Relaxed structures from a DFT study of CH2CHOH adsorbed on Rh(111)

They can include metastable forms and reference structures, such as a clean host or a free molecule. Learned potentials proposed many of the starting structures, and made any amorphous part.

A slab (C2H4ORh64), relaxed in rev-vdW-DF2 with the first 32 atoms held:
71
Lattice="10.7803 0 0 -5.3901 9.336 0 0 0 22.5" pbc="T T F"
Rh 0 1.556 6
Rh 2.695 1.556 6
Rh 5.39 1.556 6
Rh 8.085 1.556 6
Rh -1.347 3.89 6
Rh 1.347 3.89 6
Rh 4.043 3.89 6
Rh 6.738 3.89 6
Rh -2.695 6.224 6
Rh 0 6.224 6
Rh 2.695 6.224 6
Rh 5.39 6.224 6
Rh -4.043 8.558 6
Rh -1.348 8.558 6
Rh 1.348 8.558 6
Rh 4.043 8.558 6
Rh 1.347 0.778 8.2
Rh 4.043 0.778 8.2
Rh 6.738 0.778 8.2
Rh 9.433 0.778 8.2
Rh 0 3.112 8.2
Rh 2.695 3.112 8.2
Rh 5.39 3.112 8.2
Rh 8.085 3.112 8.2
Rh -1.347 5.446 8.2
Rh 1.347 5.446 8.2
Rh 4.043 5.446 8.2
Rh 6.738 5.446 8.2
Rh -2.695 7.78 8.2
Rh 0 7.78 8.2
Rh 2.695 7.78 8.2
Rh 5.39 7.78 8.2
Rh 1.342 2.334 10.363
Rh 4.038 2.334 10.363
Rh 6.73 2.337 10.367
Rh 9.422 2.336 10.354
Rh -2.698 4.685 10.374
Rh -0.011 4.676 10.371
Rh 2.688 4.671 10.363
Rh 5.389 4.673 10.366
Rh -4.037 7.003 10.366
Rh -1.36 7.008 10.379
Rh 1.32 6.995 10.397
Rh 4.039 7.003 10.368
Rh -2.692 9.33 10.372
Rh -0.014 9.33 10.376
Rh 2.679 9.335 10.363
Rh 5.391 9.331 10.366
Rh -0.019 1.56 12.529
Rh 2.678 1.58 12.527
Rh 5.384 1.57 12.53
Rh 8.075 1.558 12.529
Rh -1.36 3.861 12.512
Rh 1.347 3.88 12.528
Rh 4.037 3.897 12.53
Rh 6.728 3.898 12.535
Rh 2.709 6.228 12.53
Rh 5.391 6.225 12.533
Rh -4.081 8.577 12.52
Rh 1.347 8.572 12.527
Rh 4.026 8.563 12.53
Rh 0.021 6.215 12.577
Rh -1.383 8.598 12.614
Rh -2.681 6.224 12.663
C -1.957 6.652 14.589
C -1.852 8.114 14.618
O -0.641 6.084 14.748
H -0.729 5.106 14.816
H -2.774 8.607 14.952
H -0.964 8.502 15.143
H -2.691 6.154 15.243

A slab (C2H4ORh64), relaxed in rev-vdW-DF2 with the first 32 atoms held:
71
Lattice="10.7803 0 0 -5.3901 9.336 0 0 0 22.5" pbc="T T F"
Rh 0 1.556 6
Rh 2.695 1.556 6
Rh 5.39 1.556 6
Rh 8.085 1.556 6
Rh -1.347 3.89 6
Rh 1.347 3.89 6
Rh 4.043 3.89 6
Rh 6.738 3.89 6
Rh -2.695 6.224 6
Rh 0 6.224 6
Rh 2.695 6.224 6
Rh 5.39 6.224 6
Rh -4.043 8.558 6
Rh -1.348 8.558 6
Rh 1.348 8.558 6
Rh 4.043 8.558 6
Rh 1.347 0.778 8.2
Rh 4.043 0.778 8.2
Rh 6.738 0.778 8.2
Rh 9.433 0.778 8.2
Rh 0 3.112 8.2
Rh 2.695 3.112 8.2
Rh 5.39 3.112 8.2
Rh 8.085 3.112 8.2
Rh -1.347 5.446 8.2
Rh 1.347 5.446 8.2
Rh 4.043 5.446 8.2
Rh 6.738 5.446 8.2
Rh -2.695 7.78 8.2
Rh 0 7.78 8.2
Rh 2.695 7.78 8.2
Rh 5.39 7.78 8.2
Rh 2.696 0 10.366
Rh 1.342 2.334 10.36
Rh 4.04 2.33 10.362
Rh 6.732 2.333 10.357
Rh 9.422 2.331 10.364
Rh -0.004 4.678 10.366
Rh 2.687 4.67 10.354
Rh 5.383 4.67 10.36
Rh 8.08 4.673 10.364
Rh -1.348 7.006 10.362
Rh 1.345 7.019 10.385
Rh 4.032 7.009 10.37
Rh 6.73 7.005 10.363
Rh 0.01 9.332 10.388
Rh 2.678 9.331 10.383
Rh 5.367 9.331 10.388
Rh 0 1.57 12.525
Rh 2.683 1.564 12.53
Rh 5.37 1.579 12.526
Rh 8.076 1.595 12.512
Rh -1.355 3.897 12.531
Rh 1.34 3.891 12.528
Rh 4.033 3.891 12.53
Rh 6.726 3.899 12.527
Rh -2.707 6.228 12.531
Rh -0.017 6.213 12.524
Rh 2.697 6.191 12.511
Rh 5.39 6.216 12.529
Rh -4.04 8.561 12.529
Rh -1.372 8.565 12.529
Rh 4.056 8.565 12.567
Rh 1.331 8.562 12.761
C 2.148 8.935 14.715
H 3.434 7.454 14.838
C 1 8.123 14.845
O 3.457 8.44 14.841
H 7.53 0.661 14.979
H 1.11 7.064 15.096
H 0.077 8.589 15.198

A slab (C2H4ORh64), relaxed in rev-vdW-DF2 with the first 32 atoms held:
71
Lattice="10.7803 0 0 -5.3901 9.336 0 0 0 22.5" pbc="T T F"
Rh 0 1.556 6
Rh 2.695 1.556 6
Rh 5.39 1.556 6
Rh 8.085 1.556 6
Rh -1.347 3.89 6
Rh 1.347 3.89 6
Rh 4.043 3.89 6
Rh 6.738 3.89 6
Rh -2.695 6.224 6
Rh 0 6.224 6
Rh 2.695 6.224 6
Rh 5.39 6.224 6
Rh -4.043 8.558 6
Rh -1.348 8.558 6
Rh 1.348 8.558 6
Rh 4.043 8.558 6
Rh 1.347 0.778 8.2
Rh 4.043 0.778 8.2
Rh 6.738 0.778 8.2
Rh 9.433 0.778 8.2
Rh 0 3.112 8.2
Rh 2.695 3.112 8.2
Rh 5.39 3.112 8.2
Rh 8.085 3.112 8.2
Rh -1.347 5.446 8.2
Rh 1.347 5.446 8.2
Rh 4.043 5.446 8.2
Rh 6.738 5.446 8.2
Rh -2.695 7.78 8.2
Rh 0 7.78 8.2
Rh 2.695 7.78 8.2
Rh 5.39 7.78 8.2
Rh 2.688 -0.001 10.364
Rh 5.387 0.006 10.364
Rh 8.079 0.007 10.368
Rh 10.776 0.001 10.363
Rh 1.342 2.336 10.363
Rh 4.042 2.336 10.361
Rh 9.423 2.336 10.361
Rh 6.734 2.363 10.403
Rh -0.007 4.672 10.359
Rh 2.693 4.67 10.362
Rh 5.386 4.668 10.366
Rh 8.077 4.666 10.366
Rh -1.366 6.992 10.384
Rh 1.344 7.005 10.363
Rh 4.055 6.993 10.386
Rh 6.734 6.998 10.366
Rh 5.371 1.545 12.53
Rh 8.085 1.548 12.538
Rh -0.008 1.559 12.529
Rh 2.686 1.557 12.528
Rh -1.325 3.88 12.515
Rh 1.338 3.895 12.53
Rh 4.002 3.876 12.519
Rh 0.002 6.227 12.531
Rh 2.674 6.228 12.532
Rh -4.051 8.589 12.527
Rh -1.352 8.561 12.531
Rh 1.34 8.56 12.53
Rh 4.034 8.566 12.532
Rh -2.673 6.245 12.555
Rh 5.349 6.246 12.565
Rh 6.73 3.87 12.666
C 6.7 5.342 14.343
H 5.75 5.883 14.595
H -3.201 5.944 14.67
C 6.707 3.957 14.784
H 8.614 3.721 14.993
H 5.779 3.525 15.172
O 7.783 3.393 15.41

A slab (C2H4ORh64), relaxed in rev-vdW-DF2 with the first 32 atoms held:
71
Lattice="10.7803 0 0 -5.3901 9.336 0 0 0 22.5" pbc="T T F"
Rh 0 1.556 6
Rh 2.695 1.556 6
Rh 5.39 1.556 6
Rh 8.085 1.556 6
Rh -1.347 3.89 6
Rh 1.347 3.89 6
Rh 4.043 3.89 6
Rh 6.738 3.89 6
Rh -2.695 6.224 6
Rh 0 6.224 6
Rh 2.695 6.224 6
Rh 5.39 6.224 6
Rh -4.043 8.558 6
Rh -1.348 8.558 6
Rh 1.348 8.558 6
Rh 4.043 8.558 6
Rh 1.347 0.778 8.2
Rh 4.043 0.778 8.2
Rh 6.738 0.778 8.2
Rh 9.433 0.778 8.2
Rh 0 3.112 8.2
Rh 2.695 3.112 8.2
Rh 5.39 3.112 8.2
Rh 8.085 3.112 8.2
Rh -1.347 5.446 8.2
Rh 1.347 5.446 8.2
Rh 4.043 5.446 8.2
Rh 6.738 5.446 8.2
Rh -2.695 7.78 8.2
Rh 0 7.78 8.2
Rh 2.695 7.78 8.2
Rh 5.39 7.78 8.2
Rh -0.002 0.007 10.361
Rh 2.688 0.011 10.367
Rh 5.385 0.005 10.364
Rh 8.08 0.004 10.361
Rh -1.348 2.345 10.373
Rh 4.032 2.339 10.361
Rh 6.733 2.339 10.364
Rh 1.341 2.351 10.382
Rh -2.685 4.666 10.383
Rh 0.006 4.667 10.379
Rh 2.671 4.661 10.392
Rh 5.379 4.669 10.366
Rh -1.348 7 10.364
Rh 1.348 7.002 10.354
Rh 4.036 6.998 10.363
Rh 6.732 7.002 10.357
Rh -0.016 1.526 12.511
Rh 2.7 1.548 12.527
Rh 8.07 1.549 12.525
Rh 5.385 1.562 12.531
Rh 4.048 3.898 12.528
Rh 6.72 3.894 12.531
Rh -2.709 6.239 12.533
Rh 2.695 6.243 12.524
Rh 5.387 6.23 12.53
Rh -0.012 6.27 12.509
Rh -4.049 8.554 12.527
Rh -1.357 8.566 12.53
Rh 1.343 8.568 12.528
Rh 4.035 8.557 12.531
Rh -1.367 3.883 12.561
Rh 1.338 3.9 12.77
C 0.592 4.367 14.736
C 1.483 3.276 14.823
O -0.788 4.096 14.852
H -1.271 4.952 14.9
H 1.076 2.281 15.027
H 0.877 5.37 15.066
H 2.49 3.459 15.203

A slab (C2H4ORh64), relaxed in rev-vdW-DF2 with the first 32 atoms held:
71
Lattice="10.7803 0 0 -5.3901 9.336 0 0 0 22.5" pbc="T T F"
Rh 0 1.556 6
Rh 2.695 1.556 6
Rh 5.39 1.556 6
Rh 8.085 1.556 6
Rh -1.347 3.89 6
Rh 1.347 3.89 6
Rh 4.043 3.89 6
Rh 6.738 3.89 6
Rh -2.695 6.224 6
Rh 0 6.224 6
Rh 2.695 6.224 6
Rh 5.39 6.224 6
Rh -4.043 8.558 6
Rh -1.348 8.558 6
Rh 1.348 8.558 6
Rh 4.043 8.558 6
Rh 1.347 0.778 8.2
Rh 4.043 0.778 8.2
Rh 6.738 0.778 8.2
Rh 9.433 0.778 8.2
Rh 0 3.112 8.2
Rh 2.695 3.112 8.2
Rh 5.39 3.112 8.2
Rh 8.085 3.112 8.2
Rh -1.347 5.446 8.2
Rh 1.347 5.446 8.2
Rh 4.043 5.446 8.2
Rh 6.738 5.446 8.2
Rh -2.695 7.78 8.2
Rh 0 7.78 8.2
Rh 2.695 7.78 8.2
Rh 5.39 7.78 8.2
Rh -0.002 0.017 10.38
Rh 2.686 0.006 10.363
Rh 5.385 0.004 10.363
Rh 8.084 0.006 10.365
Rh -1.337 2.331 10.374
Rh 1.339 2.34 10.381
Rh 4.032 2.341 10.363
Rh 6.737 2.34 10.367
Rh -2.696 4.67 10.361
Rh 0.007 4.661 10.372
Rh 2.68 4.666 10.375
Rh 5.378 4.675 10.365
Rh -1.349 6.999 10.37
Rh 1.342 7.001 10.367
Rh 4.037 7.008 10.368
Rh 6.726 7.013 10.365
Rh 2.714 1.547 12.521
Rh 5.385 1.562 12.53
Rh 8.064 1.56 12.532
Rh -1.401 3.91 12.506
Rh 4.039 3.895 12.53
Rh 6.716 3.903 12.531
Rh -2.715 6.236 12.531
Rh -0.011 6.237 12.536
Rh 2.685 6.235 12.531
Rh 5.379 6.232 12.532
Rh -4.049 8.563 12.53
Rh -1.356 8.562 12.53
Rh 1.338 8.565 12.528
Rh 4.031 8.567 12.533
Rh -0.014 1.583 12.649
Rh 1.334 3.891 12.648
C 0.304 2.206 14.659
C 0.967 3.518 14.722
H 0.941 1.386 15.026
H -0.661 4.546 15.005
H -0.694 2.187 15.121
H 2 3.539 15.097
O 0.286 4.596 15.266
